Relaxed structures from a DFT study of AlMe2Cl adsorbed on bare C54-TiSi2(001)

They can include metastable forms and reference structures, such as a clean host or a free molecule. Learned potentials proposed many of the starting structures, and made any amorphous part.

A slab (AlC2ClH6Si64Ti32), relaxed in r2SCAN+rVV10 with the first 48 atoms held:
106
Lattice="12.5473 0 0 -1.763 12.492 0 0 0 27" pbc="T T F"
Si 4.962 0.254 5
Ti 2.242 0.781 5
Si 12.07 1.307 5
Si 9.447 1.816 5
Ti 6.727 2.342 5
Si 4.008 2.869 5
Si 1.384 3.377 5
Ti 11.212 3.904 5
Si 8.493 4.43 5
Si 5.869 4.939 5
Ti 3.15 5.465 5
Si 0.43 5.992 5
Si 10.354 6.5 5
Ti 7.635 7.027 5
Si 4.915 7.553 5
Si 2.292 8.062 5
Ti -0.428 8.588 5
Si 9.4 9.115 5
Si 6.776 9.623 5
Ti 4.057 10.15 5
Si 1.337 10.676 5
Si -1.286 11.184 5
Ti 8.542 11.711 5
Si 5.822 12.238 5
Ti 0 0 7.127
Si 9.828 0.527 7.127
Si 7.204 1.035 7.127
Ti 4.485 1.562 7.127
Si 1.765 2.088 7.127
Si 11.689 2.596 7.127
Ti 8.97 3.123 7.127
Si 6.25 3.65 7.127
Si 3.627 4.158 7.127
Ti 0.907 4.684 7.127
Si 10.735 5.211 7.127
Si 8.112 5.719 7.127
Ti 5.392 6.246 7.127
Si 2.673 6.773 7.127
Si 0.049 7.281 7.127
Ti 9.877 7.808 7.127
Si 7.157 8.334 7.127
Si 4.534 8.842 7.127
Ti 1.815 9.369 7.127
Si -0.905 9.896 7.127
Si 9.019 10.404 7.127
Ti 6.299 10.931 7.127
Si 3.58 11.457 7.127
Si 0.956 11.965 7.127
Si 8.078 2.046 9.248
Ti 2.708 3.127 9.242
Ti -0.876 6.258 9.249
Ti 8.092 9.36 9.247
Ti 4.508 12.486 9.239
Si 3.527 0.583 9.284
Si 0.902 1.101 9.282
Ti 10.746 1.564 9.339
Si 5.415 2.544 9.287
Si -0.04 3.669 9.329
Si 9.897 4.21 9.267
Ti 7.185 4.673 9.347
Si 4.5 5.178 9.255
Si 1.872 5.667 9.284
Si 8.957 6.796 9.348
Si 6.319 7.302 9.258
Ti 3.611 7.813 9.349
Si 0.912 8.317 9.26
Si 10.82 8.805 9.278
Si 5.358 9.944 9.29
Si 2.722 10.447 9.252
Ti 0.02 10.949 9.349
Si 9.876 11.43 9.256
Si 7.241 11.906 9.28
Si 10.047 2.987 11.322
Si 11.239 0.037 11.365
Ti 8.543 0.692 11.374
Si 3.127 1.919 11.442
Si 7.542 3.058 11.384
Ti 5.003 3.861 11.381
Si 2.256 4.329 11.447
Si -0.309 5.138 11.396
Si 6.703 6.2 11.372
Si 4.171 6.292 11.39
Ti 1.528 7.031 11.363
Si 11.222 7.55 11.394
Ti 5.776 8.629 11.387
Si 0.578 9.435 11.398
Si 3.098 9.36 11.385
Ti 10.413 10.124 11.391
Si 7.66 10.569 11.447
Ti 2.166 11.766 11.388
Si -0.525 12.464 11.392
Si 5.811 1.147 11.47
Ti 0.35 2.404 11.549
Ti 9.489 5.486 11.547
Si 8.511 8.227 11.508
Si 4.889 11.283 11.455
H 8.484 5.13 13.416
Al 11.418 4.914 13.698
Cl -0.383 2.714 13.947
C 9.423 5.139 14.003
H 9.369 6.042 14.619
H 9.268 4.275 14.662
H 0.929 5.743 14.982
H -0.363 6.949 15.044
C -0.151 5.876 15.091
H -0.418 5.532 16.095

A slab (AlC2ClH6Si64Ti32), relaxed in r2SCAN+rVV10 with the first 48 atoms held:
106
Lattice="12.5473 0 0 -1.763 12.492 0 0 0 27" pbc="T T F"
Si 4.962 0.254 5
Ti 2.242 0.781 5
Si 12.07 1.307 5
Si 9.447 1.816 5
Ti 6.727 2.342 5
Si 4.008 2.869 5
Si 1.384 3.377 5
Ti 11.212 3.904 5
Si 8.493 4.43 5
Si 5.869 4.939 5
Ti 3.15 5.465 5
Si 0.43 5.992 5
Si 10.354 6.5 5
Ti 7.635 7.027 5
Si 4.915 7.553 5
Si 2.292 8.062 5
Ti -0.428 8.588 5
Si 9.4 9.115 5
Si 6.776 9.623 5
Ti 4.057 10.15 5
Si 1.337 10.676 5
Si -1.286 11.184 5
Ti 8.542 11.711 5
Si 5.822 12.238 5
Ti 0 0 7.127
Si 9.828 0.527 7.127
Si 7.204 1.035 7.127
Ti 4.485 1.562 7.127
Si 1.765 2.088 7.127
Si 11.689 2.596 7.127
Ti 8.97 3.123 7.127
Si 6.25 3.65 7.127
Si 3.627 4.158 7.127
Ti 0.907 4.684 7.127
Si 10.735 5.211 7.127
Si 8.112 5.719 7.127
Ti 5.392 6.246 7.127
Si 2.673 6.773 7.127
Si 0.049 7.281 7.127
Ti 9.877 7.808 7.127
Si 7.157 8.334 7.127
Si 4.534 8.842 7.127
Ti 1.815 9.369 7.127
Si -0.905 9.896 7.127
Si 9.019 10.404 7.127
Ti 6.299 10.931 7.127
Si 3.58 11.457 7.127
Si 0.956 11.965 7.127
Ti 2.711 3.112 9.229
Si 4.482 5.188 9.248
Ti 11.662 6.256 9.245
Ti 8.081 9.371 9.245
Ti 4.515 12.488 9.242
Si 3.536 0.573 9.279
Si 0.902 1.109 9.3
Ti 10.747 1.56 9.327
Si 8.066 2.039 9.253
Si 5.433 2.534 9.282
Si -0.016 3.661 9.326
Si 9.892 4.162 9.256
Ti 7.188 4.684 9.349
Si 1.85 5.68 9.332
Si 8.935 6.833 9.287
Si 6.293 7.324 9.253
Ti 3.611 7.807 9.342
Si 0.918 8.28 9.29
Si 10.817 8.805 9.277
Si 5.352 9.943 9.285
Si 2.718 10.431 9.26
Si 9.878 11.441 9.265
Si 7.245 11.918 9.283
Ti 0.023 10.939 9.361
Si 11.248 0.05 11.4
Ti 8.583 0.714 11.386
Si 3.281 1.9 11.411
Si 10.202 3.026 11.385
Si 7.701 3.126 11.392
Ti 5.092 3.888 11.369
Si 2.434 4.298 11.428
Si -0.619 5.03 11.368
Ti 9.263 5.468 11.367
Si 6.654 6.231 11.387
Si 4.15 6.299 11.362
Si 11.086 7.512 11.389
Ti 5.77 8.647 11.385
Si 3.092 9.328 11.39
Si 0.567 9.415 11.4
Ti 10.41 10.121 11.387
Ti 2.18 11.752 11.385
Si -0.527 12.469 11.405
Si 5.847 1.183 11.461
Ti 1.372 6.928 11.535
Si 8.502 8.187 11.473
Si 7.686 10.546 11.468
Si 4.902 11.309 11.464
Ti 0.481 2.498 11.585
H 1.143 1.994 13.546
Al 0.048 4.733 13.689
Cl 1.554 6.44 14.008
C 0.595 2.808 14.06
H -0.258 2.347 14.566
H 1.328 3.065 14.838
H 10.286 4.509 14.774
H 10.833 6.192 14.858
C 11.155 5.151 14.951
H 11.463 4.995 15.989

A slab (AlC2ClH6Si64Ti32), relaxed in r2SCAN+rVV10 with the first 48 atoms held:
106
Lattice="12.5473 0 0 -1.763 12.492 0 0 0 27" pbc="T T F"
Si 4.962 0.254 5
Ti 2.242 0.781 5
Si 12.07 1.307 5
Si 9.447 1.816 5
Ti 6.727 2.342 5
Si 4.008 2.869 5
Si 1.384 3.377 5
Ti 11.212 3.904 5
Si 8.493 4.43 5
Si 5.869 4.939 5
Ti 3.15 5.465 5
Si 0.43 5.992 5
Si 10.354 6.5 5
Ti 7.635 7.027 5
Si 4.915 7.553 5
Si 2.292 8.062 5
Ti -0.428 8.588 5
Si 9.4 9.115 5
Si 6.776 9.623 5
Ti 4.057 10.15 5
Si 1.337 10.676 5
Si -1.286 11.184 5
Ti 8.542 11.711 5
Si 5.822 12.238 5
Ti 0 0 7.127
Si 9.828 0.527 7.127
Si 7.204 1.035 7.127
Ti 4.485 1.562 7.127
Si 1.765 2.088 7.127
Si 11.689 2.596 7.127
Ti 8.97 3.123 7.127
Si 6.25 3.65 7.127
Si 3.627 4.158 7.127
Ti 0.907 4.684 7.127
Si 10.735 5.211 7.127
Si 8.112 5.719 7.127
Ti 5.392 6.246 7.127
Si 2.673 6.773 7.127
Si 0.049 7.281 7.127
Ti 9.877 7.808 7.127
Si 7.157 8.334 7.127
Si 4.534 8.842 7.127
Ti 1.815 9.369 7.127
Si -0.905 9.896 7.127
Si 9.019 10.404 7.127
Ti 6.299 10.931 7.127
Si 3.58 11.457 7.127
Si 0.956 11.965 7.127
Ti 6.267 0.004 9.244
Ti 2.701 3.12 9.245
Ti -0.875 6.237 9.245
Si 6.307 7.301 9.248
Ti 8.076 9.377 9.234
Si 3.538 0.574 9.284
Si 0.906 1.054 9.263
Si 8.067 2.06 9.26
Si 5.431 2.548 9.284
Si -0.035 3.689 9.276
Si 9.868 4.216 9.302
Ti 7.167 4.684 9.337
Si 4.489 5.168 9.251
Si 1.848 5.657 9.287
Si 8.938 6.799 9.32
Ti 3.6 7.808 9.349
Si 0.897 8.32 9.253
Si 10.8 8.832 9.324
Si 5.351 9.956 9.283
Si 2.719 10.45 9.254
Ti 0.035 10.933 9.331
Si 9.883 11.395 9.29
Si 7.244 11.922 9.284
Ti 10.757 1.56 9.364
Si 11.302 0.028 11.398
Ti 8.602 0.746 11.39
Ti 0.373 2.37 11.386
Si 10.217 3.085 11.42
Si 7.686 3.164 11.385
Ti 5.011 3.845 11.382
Si -0.329 4.979 11.392
Si 6.608 6.182 11.359
Si 4.108 6.254 11.389
Ti 1.513 7.015 11.369
Si 11.409 7.447 11.382
Si 8.393 8.129 11.395
Ti 5.704 8.605 11.37
Si 0.576 9.449 11.372
Si 3.083 9.356 11.391
Si 7.509 10.593 11.411
Ti 2.198 11.772 11.387
Si -0.478 12.438 11.391
Si 5.872 1.176 11.469
Si 3.099 1.94 11.464
Si 2.276 4.301 11.475
Ti 9.443 5.611 11.545
Si 4.94 11.311 11.464
Ti 10.322 10.036 11.558
H 8.426 5.411 13.438
Al 10.737 7.194 13.729
C 9.187 5.933 14.05
Cl 10.298 9.468 14.014
H 9.618 5.159 14.691
H 8.55 6.571 14.676
H 0.461 7.555 14.874
H -0.027 5.859 14.996
C -0.391 6.89 15.043
H -0.736 7.074 16.066

A slab (AlC2ClH6Si64Ti32), relaxed in r2SCAN+rVV10 with the first 48 atoms held:
106
Lattice="12.5473 0 0 -1.763 12.492 0 0 0 27" pbc="T T F"
Si 4.962 0.254 5
Ti 2.242 0.781 5
Si 12.07 1.307 5
Si 9.447 1.816 5
Ti 6.727 2.342 5
Si 4.008 2.869 5
Si 1.384 3.377 5
Ti 11.212 3.904 5
Si 8.493 4.43 5
Si 5.869 4.939 5
Ti 3.15 5.465 5
Si 0.43 5.992 5
Si 10.354 6.5 5
Ti 7.635 7.027 5
Si 4.915 7.553 5
Si 2.292 8.062 5
Ti -0.428 8.588 5
Si 9.4 9.115 5
Si 6.776 9.623 5
Ti 4.057 10.15 5
Si 1.337 10.676 5
Si -1.286 11.184 5
Ti 8.542 11.711 5
Si 5.822 12.238 5
Ti 0 0 7.127
Si 9.828 0.527 7.127
Si 7.204 1.035 7.127
Ti 4.485 1.562 7.127
Si 1.765 2.088 7.127
Si 11.689 2.596 7.127
Ti 8.97 3.123 7.127
Si 6.25 3.65 7.127
Si 3.627 4.158 7.127
Ti 0.907 4.684 7.127
Si 10.735 5.211 7.127
Si 8.112 5.719 7.127
Ti 5.392 6.246 7.127
Si 2.673 6.773 7.127
Si 0.049 7.281 7.127
Ti 9.877 7.808 7.127
Si 7.157 8.334 7.127
Si 4.534 8.842 7.127
Ti 1.815 9.369 7.127
Si -0.905 9.896 7.127
Si 9.019 10.404 7.127
Ti 6.299 10.931 7.127
Si 3.58 11.457 7.127
Si 0.956 11.965 7.127
Ti 6.281 0.001 9.249
Si 0.892 1.129 9.248
Ti 2.711 3.121 9.234
Ti 8.074 9.37 9.243
Si 3.531 0.563 9.313
Ti 10.745 1.567 9.32
Si 8.061 2.056 9.261
Si 5.428 2.54 9.287
Si -0.03 3.67 9.334
Si 9.891 4.179 9.267
Si 4.484 5.186 9.255
Si 1.85 5.665 9.289
Ti 11.665 6.239 9.264
Si 8.934 6.83 9.295
Si 6.304 7.321 9.26
Ti 3.6 7.813 9.346
Si 0.901 8.304 9.256
Si 10.821 8.813 9.34
Si 5.337 9.949 9.29
Si 2.719 10.448 9.296
Ti 0.033 10.902 9.258
Si 9.881 11.403 9.266
Si 7.247 11.91 9.296
Ti 7.183 4.688 9.357
Si -0.491 12.326 11.203
Si 11.21 0.068 11.328
Ti 8.555 0.723 11.396
Si 3.169 1.933 11.423
Si 10.239 3.061 11.394
Si 7.711 3.162 11.392
Ti 5.033 3.872 11.373
Si 2.266 4.35 11.432
Ti 9.372 5.52 11.391
Si 6.653 6.218 11.393
Si 4.136 6.296 11.389
Ti 1.431 6.982 11.39
Si 8.584 8.189 11.448
Ti 5.765 8.642 11.393
Si 3.06 9.301 11.416
Si 0.522 9.443 11.352
Si 5.808 1.188 11.468
Si -0.42 5.003 11.462
Si 11.266 7.432 11.485
Ti 10.458 10.186 11.529
Si 7.654 10.556 11.461
Si 4.871 11.296 11.469
Ti 2.101 11.75 11.52
Ti 0.433 2.311 11.558
Al -0.369 11.918 13.582
H 10.006 10.152 13.67
H 2.405 12.07 13.688
Cl 0.557 1.533 14.032
C 10.885 10.54 14.23
C 1.5 11.77 14.26
H -1.125 9.659 14.589
H 1.696 10.757 14.622
H 10.38 10.997 15.09
H 1.572 12.451 15.116

A slab (AlC2ClH6Si64Ti32), relaxed in r2SCAN+rVV10 with the first 48 atoms held:
106
Lattice="12.5473 0 0 -1.763 12.492 0 0 0 27" pbc="T T F"
Si 4.962 0.254 5
Ti 2.242 0.781 5
Si 12.07 1.307 5
Si 9.447 1.816 5
Ti 6.727 2.342 5
Si 4.008 2.869 5
Si 1.384 3.377 5
Ti 11.212 3.904 5
Si 8.493 4.43 5
Si 5.869 4.939 5
Ti 3.15 5.465 5
Si 0.43 5.992 5
Si 10.354 6.5 5
Ti 7.635 7.027 5
Si 4.915 7.553 5
Si 2.292 8.062 5
Ti -0.428 8.588 5
Si 9.4 9.115 5
Si 6.776 9.623 5
Ti 4.057 10.15 5
Si 1.337 10.676 5
Si -1.286 11.184 5
Ti 8.542 11.711 5
Si 5.822 12.238 5
Ti 0 0 7.127
Si 9.828 0.527 7.127
Si 7.204 1.035 7.127
Ti 4.485 1.562 7.127
Si 1.765 2.088 7.127
Si 11.689 2.596 7.127
Ti 8.97 3.123 7.127
Si 6.25 3.65 7.127
Si 3.627 4.158 7.127
Ti 0.907 4.684 7.127
Si 10.735 5.211 7.127
Si 8.112 5.719 7.127
Ti 5.392 6.246 7.127
Si 2.673 6.773 7.127
Si 0.049 7.281 7.127
Ti 9.877 7.808 7.127
Si 7.157 8.334 7.127
Si 4.534 8.842 7.127
Ti 1.815 9.369 7.127
Si -0.905 9.896 7.127
Si 9.019 10.404 7.127
Ti 6.299 10.931 7.127
Si 3.58 11.457 7.127
Si 0.956 11.965 7.127
Ti 6.275 -0.001 9.245
Ti 2.74 3.113 9.246
Si 0.176 3.5 9.206
Si 9.725 4.284 9.204
Si 4.47 5.201 9.25
Ti 8.07 9.373 9.244
Si 9.851 11.458 9.234
Si 3.545 0.569 9.283
Si 0.951 1.006 9.289
Ti 10.757 1.573 9.324
Si 8.092 2.018 9.281
Si 5.438 2.553 9.26
Ti 7.164 4.699 9.327
Si 1.844 5.661 9.348
Si 6.3 7.301 9.271
Ti 3.583 7.827 9.347
Si 0.873 8.339 9.298
Si 10.817 8.826 9.254
Si 5.339 9.941 9.286
Si 2.723 10.463 9.256
Ti 0.024 10.936 9.279
Si 7.233 11.945 9.312
Ti 11.666 6.231 9.374
Si 8.936 6.834 9.352
Si 11.239 3.917 10.93
Si 11.227 0.102 11.301
Si 7.718 3.194 11.305
Si 5.8 1.309 11.373
Si 3.226 1.917 11.427
Ti 5.038 3.887 11.356
Si 6.641 6.175 11.405
Si 4.132 6.284 11.385
Ti 1.53 7.086 11.41
Si 10.873 7.699 11.417
Ti 5.755 8.619 11.388
Si 3.054 9.382 11.387
Si 0.486 9.574 11.418
Ti 10.309 10.165 11.364
Si 7.607 10.6 11.419
Si 4.962 11.24 11.43
Ti 2.219 11.796 11.41
Si -0.489 12.263 11.385
Ti 8.49 0.718 11.524
Si 2.271 4.316 11.481
Si 8.399 8.207 11.506
Ti 0.514 2.243 11.56
Ti 9.308 5.434 11.57
Si -0.543 5.822 12.134
Al 9.831 2.917 12.881
H 8.102 0.681 13.605
H 9.062 5.579 13.713
C 9.061 1.22 13.787
Cl 12.029 2.441 13.793
C 9.34 4.546 14.009
H 9.81 0.48 14.072
H 8.454 4.205 14.557
H 8.803 1.772 14.699
H 10.159 4.7 14.716

A slab (AlC2ClH6Si64Ti32), relaxed in r2SCAN+rVV10 with the first 48 atoms held:
106
Lattice="12.5473 0 0 -1.763 12.492 0 0 0 27" pbc="T T F"
Si 4.962 0.254 5
Ti 2.242 0.781 5
Si 12.07 1.307 5
Si 9.447 1.816 5
Ti 6.727 2.342 5
Si 4.008 2.869 5
Si 1.384 3.377 5
Ti 11.212 3.904 5
Si 8.493 4.43 5
Si 5.869 4.939 5
Ti 3.15 5.465 5
Si 0.43 5.992 5
Si 10.354 6.5 5
Ti 7.635 7.027 5
Si 4.915 7.553 5
Si 2.292 8.062 5
Ti -0.428 8.588 5
Si 9.4 9.115 5
Si 6.776 9.623 5
Ti 4.057 10.15 5
Si 1.337 10.676 5
Si -1.286 11.184 5
Ti 8.542 11.711 5
Si 5.822 12.238 5
Ti 0 0 7.127
Si 9.828 0.527 7.127
Si 7.204 1.035 7.127
Ti 4.485 1.562 7.127
Si 1.765 2.088 7.127
Si 11.689 2.596 7.127
Ti 8.97 3.123 7.127
Si 6.25 3.65 7.127
Si 3.627 4.158 7.127
Ti 0.907 4.684 7.127
Si 10.735 5.211 7.127
Si 8.112 5.719 7.127
Ti 5.392 6.246 7.127
Si 2.673 6.773 7.127
Si 0.049 7.281 7.127
Ti 9.877 7.808 7.127
Si 7.157 8.334 7.127
Si 4.534 8.842 7.127
Ti 1.815 9.369 7.127
Si -0.905 9.896 7.127
Si 9.019 10.404 7.127
Ti 6.299 10.931 7.127
Si 3.58 11.457 7.127
Si 0.956 11.965 7.127
Si 0.923 1.044 9.249
Si 8.213 1.963 9.204
Si 5.216 2.748 9.206
Ti 2.653 3.133 9.246
Ti -0.883 6.247 9.247
Si 6.326 7.281 9.234
Ti 8.107 9.366 9.244
Si 3.549 0.585 9.349
Ti 10.775 1.548 9.328
Si -0.045 3.691 9.259
Si 9.848 4.227 9.281
Ti 7.182 4.674 9.325
Si 4.439 5.243 9.291
Si 1.848 5.678 9.284
Si 8.944 6.793 9.312
Ti 3.605 7.801 9.274
Si 0.906 8.275 9.257
Si 10.839 8.798 9.285
Si 5.359 9.91 9.253
Si 2.758 10.395 9.3
Ti 0.047 10.911 9.347
Si 9.877 11.437 9.27
Ti 6.273 0.015 9.374
Si 7.241 11.904 9.352
Si 6.697 2.327 10.931
Si 10.223 3.053 11.306
Si 6.708 6.143 11.299
Si 11.299 0.072 11.403
Ti 0.356 2.357 11.356
Si 2.168 4.33 11.426
Si -0.407 4.928 11.372
Si 4.113 6.488 11.389
Ti 1.407 6.941 11.413
Si 11.207 7.506 11.427
Si 8.571 8.139 11.418
Ti 5.871 8.573 11.367
Si 3.148 9.149 11.422
Si 0.578 9.357 11.388
Ti 10.421 10.12 11.388
Si 5.303 11.037 11.416
Ti 2.101 11.65 11.409
Si -0.501 12.453 11.384
Si 3.124 1.929 11.481
Ti 9.449 5.528 11.525
Si 7.778 10.534 11.504
Ti 8.631 0.813 11.568
Ti 4.877 4.006 11.562
Si 5.938 0.42 12.138
Al 8.105 3.331 12.876
H 9.842 5.551 13.614
H 8.891 0.672 13.709
Cl 5.908 3.805 13.794
C 8.873 5.029 13.784
C 8.603 1.702 14.004
H 8.129 5.781 14.05
H 9.485 2.051 14.553
H 7.784 1.543 14.71
H 9.104 4.482 14.707

A slab (AlC2ClH6Si64Ti32), relaxed in rev-vdW-DF2 with the first 48 atoms held:
106
Lattice="12.6175 0 0 -1.7729 12.5619 0 0 0 27.1512" pbc="T T F"
Si 4.99 0.255 5.028
Ti 2.255 0.785 5.028
Si 12.138 1.314 5.028
Si 9.5 1.826 5.028
Ti 6.765 2.355 5.028
Si 4.03 2.885 5.028
Si 1.392 3.396 5.028
Ti 11.275 3.926 5.028
Si 8.541 4.455 5.028
Si 5.902 4.967 5.028
Ti 3.168 5.496 5.028
Si 0.432 6.026 5.028
Si 10.412 6.536 5.028
Ti 7.678 7.066 5.028
Si 4.942 7.595 5.028
Si 2.305 8.107 5.028
Ti -0.43 8.636 5.028
Si 9.453 9.166 5.028
Si 6.814 9.677 5.028
Ti 4.08 10.207 5.028
Si 1.344 10.736 5.028
Si -1.293 11.247 5.028
Ti 8.59 11.777 5.028
Si 5.855 12.306 5.028
Ti 0 0 7.167
Si 9.883 0.53 7.167
Si 7.244 1.041 7.167
Ti 4.51 1.571 7.167
Si 1.775 2.1 7.167
Si 11.755 2.611 7.167
Ti 9.02 3.141 7.167
Si 6.285 3.67 7.167
Si 3.647 4.181 7.167
Ti 0.912 4.71 7.167
Si 10.795 5.24 7.167
Si 8.157 5.751 7.167
Ti 5.422 6.281 7.167
Si 2.688 6.811 7.167
Si 0.049 7.322 7.167
Ti 9.932 7.852 7.167
Si 7.197 8.381 7.167
Si 4.559 8.892 7.167
Ti 1.825 9.421 7.167
Si -0.91 9.951 7.167
Si 9.069 10.462 7.167
Ti 6.334 10.992 7.167
Si 3.6 11.521 7.167
Si 0.961 12.032 7.167
Si 3.555 0.581 9.333
Si 0.904 1.096 9.338
Si 8.123 2.068 9.3
Si 5.441 2.56 9.333
Ti 2.723 3.144 9.297
Si 9.941 4.229 9.32
Si 4.527 5.216 9.309
Si 1.875 5.702 9.331
Ti -0.882 6.295 9.299
Si 6.349 7.34 9.311
Si 0.92 8.368 9.311
Si 10.872 8.856 9.329
Ti 8.136 9.415 9.299
Si 5.394 9.996 9.339
Si 2.734 10.498 9.306
Si 9.937 11.502 9.31
Si 7.274 11.978 9.328
Ti 4.535 12.556 9.291
Ti 10.808 1.572 9.378
Si -0.031 3.684 9.379
Ti 7.221 4.702 9.39
Si 9.011 6.835 9.401
Ti 3.63 7.856 9.394
Ti 0.021 11.008 9.394
Si 11.296 0.057 11.435
Ti 8.593 0.714 11.426
Si 10.159 3 11.386
Si 7.617 3.117 11.447
Ti 5.029 3.889 11.431
Si 6.746 6.22 11.439
Ti 1.519 7.072 11.416
Ti 5.816 8.672 11.442
Ti 10.461 10.187 11.442
Ti 2.193 11.824 11.443
Si 5.838 1.176 11.524
Si 3.168 1.912 11.503
Si 2.255 4.373 11.509
Si -0.328 5.16 11.453
Si 4.181 6.342 11.458
Si 11.263 7.596 11.464
Si 3.12 9.39 11.45
Si 0.568 9.502 11.463
Si 7.681 10.644 11.506
Si 4.943 11.34 11.518
Si -0.519 12.51 11.461
Ti 0.36 2.411 11.6
Ti 9.543 5.507 11.597
Si 8.562 8.273 11.577
H 8.541 5.207 13.458
Al 11.48 4.964 13.768
Cl -0.372 2.735 13.991
C 9.472 5.152 14.076
H 9.277 4.253 14.688
H 9.42 6.033 14.737
H 0.952 5.772 15.038
H -0.345 6.993 15.133
C -0.134 5.912 15.168
H -0.392 5.551 16.176

A slab (AlC2ClH6Si64Ti32), relaxed in vdW-DF2 with the first 48 atoms held:
106
Lattice="12.8861 0 0 -1.8106 12.8293 0 0 0 27.729" pbc="T T F"
Si 5.096 0.261 5.135
Ti 2.303 0.802 5.135
Si 12.396 1.342 5.135
Si 9.702 1.865 5.135
Ti 6.909 2.405 5.135
Si 4.116 2.946 5.135
Si 1.421 3.468 5.135
Ti 11.515 4.009 5.135
Si 8.722 4.55 5.135
Si 6.028 5.072 5.135
Ti 3.235 5.613 5.135
Si 0.442 6.154 5.135
Si 10.634 6.676 5.135
Ti 7.841 7.217 5.135
Si 5.048 7.757 5.135
Si 2.354 8.28 5.135
Ti -0.44 8.82 5.135
Si 9.654 9.361 5.135
Si 6.959 9.883 5.135
Ti 4.166 10.424 5.135
Si 1.373 10.964 5.135
Si -1.321 11.486 5.135
Ti 8.773 12.027 5.135
Si 5.979 12.568 5.135
Ti 0 0 7.319
Si 10.093 0.541 7.319
Si 7.399 1.063 7.319
Ti 4.606 1.604 7.319
Si 1.813 2.144 7.319
Si 12.005 2.666 7.319
Ti 9.212 3.207 7.319
Si 6.419 3.749 7.319
Si 3.725 4.27 7.319
Ti 0.931 4.811 7.319
Si 11.025 5.352 7.319
Si 8.331 5.873 7.319
Ti 5.538 6.415 7.319
Si 2.745 6.956 7.319
Si 0.05 7.478 7.319
Ti 10.144 8.019 7.319
Si 7.35 8.559 7.319
Si 4.656 9.081 7.319
Ti 1.864 9.622 7.319
Si -0.929 10.163 7.319
Si 9.262 10.685 7.319
Ti 6.469 11.226 7.319
Si 3.677 11.766 7.319
Si 0.982 12.288 7.319
Si 8.337 2.073 9.444
Si 3.686 0.547 9.5
Si 5.445 2.687 9.476
Si 10.194 4.294 9.537
Si 4.596 5.395 9.47
Si 1.891 5.819 9.477
Ti 11.975 6.424 9.455
Si 9.198 6.93 9.518
Si 6.532 7.425 9.509
Si 0.925 8.577 9.464
Si 11.076 9.016 9.55
Ti 8.323 9.602 9.499
Si 5.48 10.2 9.528
Si 2.833 10.719 9.526
Ti 0.013 11.223 9.545
Si 10.154 11.796 9.501
Si 7.448 12.192 9.479
Ti 6.469 0.007 9.631
Si 0.928 1.11 9.552
Ti 10.995 1.644 9.597
Ti 2.76 3.221 9.557
Si -0.085 3.767 9.634
Ti 7.408 4.774 9.569
Ti 3.676 8.059 9.573
Si 6.938 2.489 11.489
Ti 1.519 7.25 11.531
Si 11.65 0.116 11.644
Ti 8.801 0.666 11.604
Si 9.479 3.157 11.621
Ti 4.948 4.032 11.579
Si 4.294 6.546 11.65
Ti 6.02 8.764 11.612
Ti 10.652 10.419 11.612
Ti 2.149 12.069 11.636
Si -0.367 5.309 11.69
Si 6.8 6.203 11.674
Si 11.59 7.725 11.714
Si 0.416 9.629 11.666
Si 2.937 9.605 11.749
Si 7.916 11.018 11.742
Si -0.494 12.804 11.705
Ti 0.409 2.429 11.815
Si 2.216 4.759 11.784
Ti 9.764 5.746 11.768
Si 5.406 11.272 11.828
Si 8.621 8.78 12.041
Si 2.933 2.593 12.267
Si 6.174 0.413 12.545
H 8.854 5.583 13.759
Al 11.669 5.006 14.042
Cl 12.226 2.711 14.152
C 9.707 5.369 14.43
H 9.362 4.486 14.981
H 1.044 5.644 15.137
H 9.731 6.218 15.123
C -0.006 5.871 15.345
H -0.128 6.961 15.327
H -0.217 5.535 16.366
